Relaxed structures from a DFT study of Nb on Rh's site at the intrinsic stacking fault on (111) in Rh (Fm-3m)

They can include metastable forms and reference structures, such as a clean host or a free molecule. Learned potentials proposed many of the starting structures, and made any amorphous part.

A guest at one site (NbRh131), relaxed in r2SCAN:
132
Lattice="8.0634 -4.6554 0 0 9.3109 0 0 0 24.1441" pbc="T T T"
Rh 0.001 0 -0.002
Rh 2.687 0 -0.002
Rh 1.344 2.327 -0.002
Rh 5.375 -3.103 2.187
Rh 1.344 -0.776 2.19
Rh 4.035 -0.778 2.193
Rh 6.719 -0.775 2.187
Rh 0 1.552 2.19
Rh 2.687 1.552 2.19
Rh 5.376 1.552 2.187
Rh 1.344 3.883 2.193
Rh 4.032 3.88 2.187
Rh 6.717 3.878 2.193
Rh 0 6.207 2.187
Rh 2.688 6.207 2.187
Rh 6.721 -3.88 4.381
Rh 2.687 -1.55 4.381
Rh 5.374 -1.551 4.381
Rh 1.344 0.776 4.391
Rh 4.03 0.776 4.381
Rh 6.72 0.776 4.383
Rh 0.001 3.102 4.381
Rh 2.687 3.102 4.381
Rh 5.377 3.104 4.381
Rh 1.344 5.43 4.381
Rh 4.032 5.431 4.383
Rh 0.001 7.761 4.381
Rh 6.703 -2.318 6.553
Rh 0.001 0.001 6.587
Rh 2.686 0.001 6.587
Rh 5.372 0.003 6.582
Rh 8.062 -0.005 6.582
Rh 1.344 2.326 6.587
Rh 4.048 2.337 6.553
Rh 6.724 2.329 6.582
Rh 2.689 4.65 6.582
Rh 5.379 4.659 6.582
Rh 1.344 6.964 6.553
Rh 4.027 6.985 6.582
Rh 5.377 -3.102 8.771
Rh 1.344 -0.77 8.787
Rh 4.031 -0.775 8.774
Rh 6.718 -0.778 8.771
Rh 0.005 1.549 8.787
Rh 2.683 1.549 8.787
Rh 5.374 1.554 8.771
Rh 1.344 3.879 8.774
Rh 4.033 3.877 8.771
Rh 6.72 3.88 8.774
Rh 0.002 6.207 8.771
Rh 2.685 6.207 8.771
Rh 2.693 -1.553 10.965
Rh 5.378 -1.553 10.965
Nb 1.344 0.776 11.007
Rh 4.035 0.772 10.965
Rh 6.72 0.776 10.967
Rh 0.002 3.108 10.965
Rh 2.686 3.108 10.965
Rh 5.374 3.103 10.965
Rh 8.058 3.103 10.965
Rh 1.344 5.434 10.965
Rh 4.032 5.431 10.967
Rh 6.716 5.428 10.965
Rh 8.042 -3.091 13.167
Rh 4.033 -0.777 13.18
Rh 6.72 -0.773 13.179
Rh 5.378 1.55 13.179
Rh 2.709 1.564 13.167
Rh 8.06 1.551 13.179
Rh 1.344 3.881 13.18
Rh 4.031 3.883 13.179
Rh 6.718 3.879 13.18
Rh 2.691 6.206 13.179
Rh 5.373 6.205 13.179
Rh 1.344 8.51 13.167
Rh 5.38 -1.554 15.37
Rh 2.693 -1.548 15.373
Rh 1.344 0.776 15.362
Rh 4.031 0.77 15.373
Rh 6.72 0.776 15.371
Rh 0.006 3.106 15.373
Rh 2.682 3.106 15.373
Rh 5.372 3.101 15.37
Rh 8.058 3.107 15.373
Rh 1.344 5.436 15.37
Rh 4.032 5.431 15.371
Rh 6.72 5.425 15.373
Rh 4.033 -2.328 17.562
Rh 6.719 -2.328 17.561
Rh 0.001 0 17.558
Rh 2.687 0 17.558
Rh 5.377 -0.001 17.562
Rh 1.344 2.327 17.558
Rh 4.032 2.328 17.561
Rh 6.718 2.327 17.562
Rh 0 4.657 17.562
Rh 2.687 4.657 17.562
Rh 5.374 4.654 17.562
Rh 1.344 6.983 17.561
Rh 5.375 -3.103 19.755
Rh 1.344 -0.775 19.756
Rh 4.031 -0.776 19.757
Rh 6.719 -0.776 19.755
Rh 0 1.552 19.756
Rh 2.687 1.552 19.756
Rh 5.376 1.552 19.755
Rh 1.344 3.879 19.757
Rh 4.032 3.88 19.755
Rh 6.72 3.88 19.757
Rh 0 6.207 19.755
Rh 2.688 6.207 19.755
Rh 6.72 -3.879 21.949
Rh 2.688 -1.552 21.949
Rh 5.375 -1.552 21.949
Rh 1.344 0.776 21.947
Rh 4.032 0.776 21.949
Rh 6.72 0.776 21.949
Rh 0 3.104 21.949
Rh 2.688 3.104 21.949
Rh 5.376 3.104 21.949
Rh 1.344 5.431 21.949
Rh 4.032 5.431 21.949
Rh 0 7.759 21.949
Rh 4.032 -2.327 24.141
Rh 6.72 -2.328 24.141
Rh 5.375 0 24.141
Rh 4.031 2.327 24.141
Rh 6.72 2.328 24.141
Rh 0 4.655 24.141
Rh 2.688 4.655 24.141
Rh 5.376 4.655 24.141
Rh 1.344 6.984 24.141

A guest at one site (NbRh131), relaxed in r2SCAN:
132
Lattice="8.0634 -4.6554 0 0 9.3109 0 0 0 24.1441" pbc="T T T"
Rh 5.377 -0.001 -0.002
Rh 2.688 4.657 -0.002
Rh 8.062 4.655 -0.002
Rh 5.376 -3.104 2.189
Rh 1.344 -0.775 2.185
Rh 4.032 -0.775 2.185
Rh 6.719 -0.775 2.188
Rh 0.001 1.552 2.185
Rh 2.688 1.552 2.193
Rh 5.375 1.552 2.185
Rh 1.344 3.879 2.185
Rh 4.031 3.879 2.185
Rh 6.72 3.88 2.188
Rh 0 6.207 2.189
Rh 2.688 6.206 2.188
Rh 6.724 -3.876 4.385
Rh 5.37 -1.55 4.385
Rh 8.05 -1.544 4.359
Rh 1.345 0.777 4.384
Rh 4.03 0.777 4.384
Rh 6.715 0.78 4.385
Rh 2.688 3.102 4.384
Rh 5.389 3.111 4.359
Rh 1.343 5.426 4.385
Rh 4.033 5.426 4.385
Rh 2.688 7.743 4.359
Rh 0.005 7.761 4.385
Rh 6.717 -2.325 6.581
Rh 0 0 6.584
Rh 2.688 0 6.58
Rh 5.375 0 6.584
Rh 8.06 0.001 6.581
Rh 1.344 2.328 6.58
Rh 4.031 2.328 6.58
Rh 6.722 2.331 6.581
Rh 2.688 4.655 6.584
Rh 5.379 4.656 6.581
Rh 1.345 6.98 6.581
Rh 4.03 6.98 6.581
Rh 5.376 -3.104 8.777
Rh 1.349 -0.77 8.776
Rh 4.027 -0.77 8.776
Rh 6.72 -0.776 8.775
Rh 0.008 1.553 8.776
Nb 2.688 1.552 8.813
Rh 5.368 1.553 8.776
Rh 1.347 3.872 8.776
Rh 4.029 3.872 8.776
Rh 6.719 3.879 8.775
Rh 0 6.207 8.777
Rh 2.688 6.208 8.775
Rh 2.688 -1.551 10.97
Rh 5.377 -1.555 10.966
Rh 1.326 0.765 10.974
Rh 4.05 0.765 10.974
Rh 6.723 0.776 10.966
Rh 0.001 3.103 10.97
Rh 2.688 3.125 10.974
Rh 5.375 3.103 10.97
Rh 8.062 3.1 10.966
Rh 1.342 5.434 10.966
Rh 4.034 5.434 10.966
Rh 6.716 5.432 10.966
Rh 5.376 -3.104 13.18
Rh 8.059 -3.099 13.185
Rh 4.03 -0.782 13.185
Rh 6.717 -0.775 13.18
Rh 2.688 1.552 13.176
Rh 5.38 1.556 13.185
Rh 1.338 3.882 13.185
Rh 4.038 3.882 13.185
Rh 6.722 3.881 13.18
Rh 0 6.207 13.18
Rh 2.688 6.205 13.18
Rh 1.345 8.529 13.185
Rh 6.72 -3.878 15.367
Rh 5.374 -1.552 15.367
Rh 8.062 -1.551 15.376
Rh 1.345 0.777 15.366
Rh 4.031 0.777 15.366
Rh 6.719 0.777 15.367
Rh 2.688 3.102 15.366
Rh 5.377 3.104 15.376
Rh 1.343 5.43 15.367
Rh 4.032 5.43 15.367
Rh 0.002 7.759 15.367
Rh 2.688 7.758 15.376
Rh 4.032 -2.327 17.559
Rh 6.72 -2.328 17.559
Rh 0 0 17.558
Rh 2.688 0 17.56
Rh 5.375 0 17.558
Rh 1.344 2.327 17.56
Rh 4.031 2.327 17.56
Rh 6.719 2.327 17.559
Rh 0 4.656 17.559
Rh 2.688 4.655 17.558
Rh 5.375 4.656 17.559
Rh 1.343 6.983 17.559
Rh 5.376 -3.104 19.754
Rh 1.344 -0.776 19.755
Rh 4.032 -0.776 19.755
Rh 6.719 -0.776 19.755
Rh 0 1.552 19.755
Rh 2.688 1.552 19.754
Rh 5.376 1.552 19.755
Rh 1.344 3.879 19.755
Rh 4.032 3.879 19.755
Rh 6.72 3.88 19.755
Rh 0 6.207 19.754
Rh 2.688 6.207 19.755
Rh 6.72 -3.879 21.948
Rh 2.688 -1.551 21.947
Rh 5.375 -1.552 21.948
Rh 1.344 0.776 21.946
Rh 4.031 0.776 21.946
Rh 6.719 0.776 21.948
Rh 0.001 3.103 21.947
Rh 2.688 3.103 21.946
Rh 5.375 3.103 21.947
Rh 1.344 5.431 21.948
Rh 4.032 5.431 21.948
Rh 0 7.759 21.948
Rh 4.032 -2.328 24.138
Rh 6.719 -2.327 24.138
Rh 2.688 0.001 24.14
Rh 1.345 2.327 24.14
Rh 4.031 2.327 24.14
Rh 6.72 2.328 24.138
Rh 0 4.656 24.138
Rh 5.376 4.656 24.138
Rh 1.344 6.983 24.138

A guest at one site (NbRh131), relaxed in r2SCAN:
132
Lattice="8.0634 -4.6554 0 0 9.3109 0 0 0 24.1441" pbc="T T T"
Rh 0 0 -0.001
Rh 5.36 -3.095 2.163
Rh 1.342 -0.775 2.188
Rh 4.027 -0.772 2.19
Rh 6.718 -0.782 2.19
Rh 0 1.55 2.188
Rh 2.703 1.561 2.163
Rh 5.382 1.553 2.19
Rh 1.346 3.874 2.19
Rh 4.036 3.884 2.19
Rh 6.721 3.88 2.188
Rh 0 6.19 2.163
Rh 2.682 6.209 2.19
Rh 6.719 -3.879 4.381
Rh 2.688 -1.552 4.386
Rh 5.372 -1.552 4.383
Rh 1.344 0.776 4.381
Rh 4.033 0.779 4.383
Rh 6.721 0.773 4.383
Rh 0 3.104 4.386
Rh 2.691 3.103 4.383
Rh 5.376 3.104 4.386
Rh 1.342 5.428 4.383
Rh 4.03 5.434 4.383
Rh 0 7.758 4.381
Rh 4.031 -2.327 6.584
Rh 6.722 -2.332 6.584
Nb 0 0 6.58
Rh 2.683 0.001 6.584
Rh 5.376 0 6.584
Rh 1.342 2.323 6.584
Rh 4.033 2.328 6.584
Rh 6.722 2.332 6.584
Rh 0 4.654 6.584
Rh 2.688 4.655 6.584
Rh 5.381 4.656 6.584
Rh 1.341 6.987 6.584
Rh 5.375 -3.103 8.776
Rh 1.339 -0.773 8.78
Rh 4.033 -0.779 8.779
Rh 6.722 -0.774 8.779
Rh 0 1.547 8.78
Rh 2.689 1.552 8.776
Rh 5.373 1.553 8.779
Rh 1.342 3.882 8.779
Rh 4.031 3.877 8.779
Rh 6.724 3.882 8.78
Rh 0 6.206 8.776
Rh 2.691 6.208 8.779
Rh 6.72 -3.88 10.97
Rh 2.702 -1.56 10.998
Rh 5.38 -1.552 10.967
Rh 1.344 0.776 10.97
Rh 4.029 0.773 10.967
Rh 6.718 0.78 10.967
Rh 0 3.12 10.998
Rh 2.684 3.103 10.967
Rh 5.362 3.096 10.998
Rh 1.345 5.435 10.967
Rh 4.034 5.428 10.967
Rh 0 7.759 10.97
Rh 5.373 -3.102 13.181
Rh 1.345 -0.777 13.178
Rh 4.033 -0.775 13.183
Rh 6.719 -0.775 13.183
Rh 0 1.553 13.178
Rh 2.69 1.553 13.181
Rh 5.376 1.551 13.183
Rh 1.345 3.88 13.183
Rh 4.031 3.88 13.183
Rh 6.718 3.879 13.178
Rh 0 6.204 13.181
Rh 2.688 6.206 13.183
Rh 6.72 -3.88 15.366
Rh 2.688 -1.552 15.37
Rh 5.376 -1.552 15.369
Rh 1.343 0.775 15.366
Rh 4.031 0.775 15.369
Rh 6.719 0.777 15.369
Rh 0 3.104 15.37
Rh 2.687 3.104 15.369
Rh 5.375 3.103 15.37
Rh 1.344 5.432 15.369
Rh 4.032 5.431 15.369
Rh 0 7.76 15.366
Rh 4.032 -2.328 17.559
Rh 6.72 -2.329 17.559
Rh 0 0 17.555
Rh 2.687 0 17.559
Rh 5.376 0 17.557
Rh 1.344 2.327 17.559
Rh 4.032 2.328 17.559
Rh 6.72 2.328 17.559
Rh 0 4.655 17.559
Rh 2.688 4.655 17.557
Rh 5.376 4.656 17.559
Rh 1.343 6.984 17.559
Rh 5.376 -3.104 19.753
Rh 1.344 -0.776 19.752
Rh 4.032 -0.776 19.754
Rh 6.72 -0.776 19.754
Rh 0 1.551 19.752
Rh 2.688 1.552 19.753
Rh 5.376 1.552 19.754
Rh 1.344 3.88 19.754
Rh 4.032 3.88 19.754
Rh 6.72 3.88 19.752
Rh 0 6.207 19.753
Rh 2.688 6.207 19.754
Rh 6.721 -3.88 21.946
Rh 2.689 -1.553 21.949
Rh 5.375 -1.552 21.944
Rh 1.343 0.775 21.946
Rh 4.032 0.776 21.944
Rh 6.72 0.775 21.944
Rh 0 3.105 21.949
Rh 2.688 3.104 21.944
Rh 5.374 3.103 21.949
Rh 1.344 5.431 21.944
Rh 4.031 5.432 21.944
Rh 0 7.76 21.946
Rh 4.03 -2.327 24.137
Rh 6.72 -2.328 24.135
Rh 2.687 0 24.135
Rh 5.376 0 24.139
Rh 1.344 2.327 24.135
Rh 4.034 2.329 24.137
Rh 6.72 2.328 24.135
Rh 0 4.653 24.137
Rh 2.688 4.655 24.139
Rh 5.376 4.655 24.135
Rh 1.344 6.984 24.135

A guest at one site (NbRh131), relaxed in r2SCAN:
132
Lattice="8.0634 -4.6554 0 0 9.3109 0 0 0 24.1441" pbc="T T T"
Rh 0 0 -0.002
Rh 5.376 0 -0.002
Rh 2.688 4.655 -0.002
Rh 5.376 -3.104 2.192
Rh 1.347 -0.771 2.192
Rh 4.029 -0.771 2.192
Rh 6.72 -0.776 2.192
Rh 0.005 1.552 2.192
Nb 2.688 1.552 2.192
Rh 5.37 1.552 2.192
Rh 1.347 3.875 2.192
Rh 4.029 3.875 2.192
Rh 6.719 3.879 2.192
Rh 0 6.207 2.192
Rh 2.688 6.208 2.192
Rh 2.688 -1.552 4.387
Rh 5.379 -1.552 4.39
Rh 1.344 0.776 4.392
Rh 4.032 0.776 4.392
Rh 6.721 0.773 4.39
Rh 0 3.104 4.387
Rh 2.688 3.104 4.392
Rh 5.376 3.104 4.387
Rh 8.06 3.104 4.39
Rh 1.346 5.435 4.39
Rh 4.03 5.435 4.39
Rh 6.718 5.428 4.39
Rh 4.033 -2.321 6.586
Rh 6.724 -2.332 6.586
Rh 2.688 0.001 6.588
Rh 5.391 -0.009 6.615
Rh 1.345 2.327 6.588
Rh 4.03 2.327 6.588
Rh 6.715 2.323 6.586
Rh 8.048 4.647 6.615
Rh 0.006 4.654 6.586
Rh 2.688 4.673 6.615
Rh 5.369 4.654 6.586
Rh 1.342 6.989 6.586
Rh 5.376 -3.104 8.78
Rh 1.344 -0.775 8.784
Rh 4.031 -0.776 8.784
Rh 6.722 -0.777 8.782
Rh 0.001 1.552 8.784
Rh 2.688 1.552 8.775
Rh 5.375 1.552 8.784
Rh 1.344 3.879 8.784
Rh 4.032 3.879 8.784
Rh 6.717 3.878 8.782
Rh 0 6.207 8.78
Rh 2.688 6.21 8.782
Rh 6.72 -3.88 10.971
Rh 5.376 -1.552 10.971
Rh 8.062 -1.551 10.965
Rh 1.345 0.776 10.967
Rh 4.031 0.776 10.967
Rh 6.719 0.776 10.971
Rh 2.688 3.103 10.967
Rh 5.377 3.104 10.965
Rh 1.344 5.431 10.971
Rh 4.032 5.431 10.971
Rh 0 7.759 10.971
Rh 2.688 7.758 10.965
Rh 5.376 -3.104 13.175
Rh 1.344 -0.776 13.176
Rh 4.032 -0.776 13.176
Rh 6.719 -0.776 13.178
Rh 0 1.552 13.176
Rh 2.688 1.552 13.172
Rh 5.376 1.552 13.176
Rh 1.344 3.88 13.176
Rh 4.032 3.88 13.176
Rh 6.72 3.88 13.178
Rh 0 6.207 13.175
Rh 2.688 6.207 13.178
Rh 6.72 -3.88 15.364
Rh 2.688 -1.552 15.363
Rh 5.376 -1.552 15.364
Rh 1.344 0.776 15.362
Rh 4.031 0.776 15.362
Rh 6.719 0.776 15.364
Rh 0 3.104 15.363
Rh 2.688 3.103 15.362
Rh 5.376 3.104 15.363
Rh 1.344 5.431 15.364
Rh 4.032 5.431 15.364
Rh 0 7.759 15.364
Rh 4.031 -2.328 17.552
Rh 6.719 -2.327 17.552
Rh 2.688 0.001 17.553
Rh 5.377 -0.001 17.557
Rh 1.344 2.327 17.553
Rh 4.031 2.327 17.553
Rh 6.72 2.328 17.552
Rh -0.001 4.655 17.552
Rh 2.688 4.657 17.557
Rh 5.376 4.655 17.552
Rh 8.062 4.655 17.557
Rh 1.344 6.983 17.552
Rh 5.376 -3.104 19.75
Rh 1.344 -0.776 19.746
Rh 4.031 -0.776 19.746
Rh 6.717 -0.775 19.748
Rh 0 1.552 19.746
Rh 5.375 1.552 19.746
Rh 1.344 3.879 19.746
Rh 4.032 3.879 19.746
Rh 6.722 3.881 19.748
Rh 0 6.207 19.75
Rh 2.688 6.205 19.748
Rh 2.688 1.552 19.755
Rh 6.724 -3.876 21.946
Rh 5.37 -1.55 21.946
Rh 8.048 -1.543 21.918
Rh 1.346 0.777 21.945
Rh 4.03 0.777 21.945
Rh 6.715 0.78 21.946
Rh 2.688 3.102 21.945
Rh 5.391 3.112 21.918
Rh 1.343 5.425 21.946
Rh 4.033 5.425 21.946
Rh 2.688 7.742 21.918
Rh 0.006 7.761 21.946
Rh 6.718 -2.325 24.139
Rh 2.688 -0.001 24.138
Rh 8.06 0 24.139
Rh 1.343 2.328 24.138
Rh 4.032 2.328 24.138
Rh 6.721 2.331 24.139
Rh 5.379 4.655 24.139
Rh 1.346 6.981 24.139
Rh 4.03 6.981 24.139

A guest at one site (NbRh131), relaxed in r2SCAN:
132
Lattice="8.0634 -4.6554 0 0 9.3109 0 0 0 24.1441" pbc="T T T"
Rh 4.032 -2.328 -0.002
Rh 6.722 -2.332 -0.002
Nb 0 0 -0.002
Rh 2.683 0 -0.002
Rh 5.376 0 -0.002
Rh 1.341 2.323 -0.002
Rh 4.032 2.328 -0.002
Rh 6.722 2.332 -0.002
Rh 0 4.655 -0.002
Rh 2.688 4.655 -0.002
Rh 5.381 4.655 -0.002
Rh 1.341 6.988 -0.002
Rh 5.376 -3.104 2.193
Rh 1.344 -0.776 2.197
Rh 4.033 -0.779 2.196
Rh 6.722 -0.773 2.196
Rh 0 1.551 2.197
Rh 2.688 1.552 2.193
Rh 5.372 1.552 2.196
Rh 1.342 3.882 2.196
Rh 4.031 3.876 2.196
Rh 6.72 3.88 2.197
Rh 0 6.207 2.193
Rh 2.691 6.208 2.196
Rh 6.721 -3.88 4.391
Rh 2.704 -1.561 4.417
Rh 5.382 -1.554 4.389
Rh 1.343 0.775 4.391
Rh 4.027 0.772 4.389
Rh 6.718 0.782 4.389
Rh 0 3.122 4.417
Rh 2.682 3.102 4.389
Rh 5.359 3.094 4.417
Rh 1.345 5.437 4.389
Rh 4.036 5.427 4.389
Rh 0 7.761 4.391
Rh 4.033 -2.328 6.59
Rh 6.72 -2.328 6.592
Rh 0 0 6.583
Rh 2.687 0 6.592
Rh 5.376 0 6.588
Rh 1.343 2.327 6.592
Rh 4.031 2.327 6.59
Rh 6.72 2.328 6.592
Rh 0 4.657 6.59
Rh 2.688 4.655 6.588
Rh 5.376 4.655 6.592
Rh 1.344 6.984 6.592
Rh 5.374 -3.102 8.776
Rh 1.343 -0.775 8.779
Rh 4.032 -0.776 8.781
Rh 6.719 -0.775 8.781
Rh 0 1.551 8.779
Rh 2.69 1.553 8.776
Rh 5.375 1.551 8.781
Rh 1.344 3.88 8.781
Rh 4.031 3.879 8.781
Rh 6.72 3.88 8.779
Rh 0 6.205 8.776
Rh 2.688 6.207 8.781
Rh 6.72 -3.88 10.966
Rh 2.687 -1.551 10.967
Rh 5.376 -1.552 10.966
Rh 1.343 0.775 10.966
Rh 4.031 0.776 10.966
Rh 6.72 0.776 10.966
Rh 0 3.102 10.967
Rh 2.688 3.103 10.966
Rh 5.377 3.104 10.967
Rh 1.344 5.432 10.966
Rh 4.032 5.431 10.966
Rh 0 7.76 10.966
Rh 5.377 -3.104 13.174
Rh 1.343 -0.775 13.175
Rh 4.031 -0.776 13.175
Rh 6.72 -0.776 13.175
Rh 0 1.551 13.175
Rh 2.687 1.551 13.174
Rh 5.376 1.552 13.175
Rh 1.344 3.879 13.175
Rh 4.032 3.88 13.175
Rh 6.72 3.88 13.175
Rh 0 6.208 13.174
Rh 2.688 6.208 13.175
Rh 6.72 -3.88 15.362
Rh 2.69 -1.553 15.365
Rh 5.375 -1.551 15.36
Rh 1.343 0.775 15.362
Rh 4.032 0.776 15.36
Rh 6.719 0.775 15.36
Rh 0 3.106 15.365
Rh 2.688 3.104 15.36
Rh 5.374 3.102 15.365
Rh 1.344 5.431 15.36
Rh 4.031 5.432 15.36
Rh 0 7.76 15.362
Rh 6.72 -2.328 17.549
Rh 2.687 0 17.549
Rh 1.344 2.327 17.549
Rh 6.72 2.328 17.549
Rh 5.376 4.656 17.549
Rh 1.343 6.984 17.549
Rh 4.031 -2.327 17.551
Rh 0 0 17.558
Rh 5.376 0 17.553
Rh 4.033 2.328 17.551
Rh 0 4.654 17.551
Rh 2.688 4.655 17.553
Rh 5.359 -3.094 19.724
Rh 2.704 1.561 19.724
Rh 0 6.188 19.724
Rh 1.343 -0.775 19.75
Rh 4.027 -0.772 19.752
Rh 6.718 -0.782 19.752
Rh 0 1.55 19.75
Rh 5.382 1.554 19.752
Rh 1.345 3.873 19.752
Rh 4.036 3.884 19.752
Rh 6.721 3.88 19.75
Rh 2.682 6.209 19.752
Rh 6.72 -3.88 21.943
Rh 2.688 -1.552 21.948
Rh 5.372 -1.552 21.945
Rh 1.344 0.776 21.943
Rh 4.033 0.779 21.945
Rh 6.722 0.773 21.945
Rh 0 3.104 21.948
Rh 2.691 3.103 21.945
Rh 5.376 3.104 21.948
Rh 1.342 5.429 21.945
Rh 4.031 5.434 21.945
Rh 0 7.759 21.943
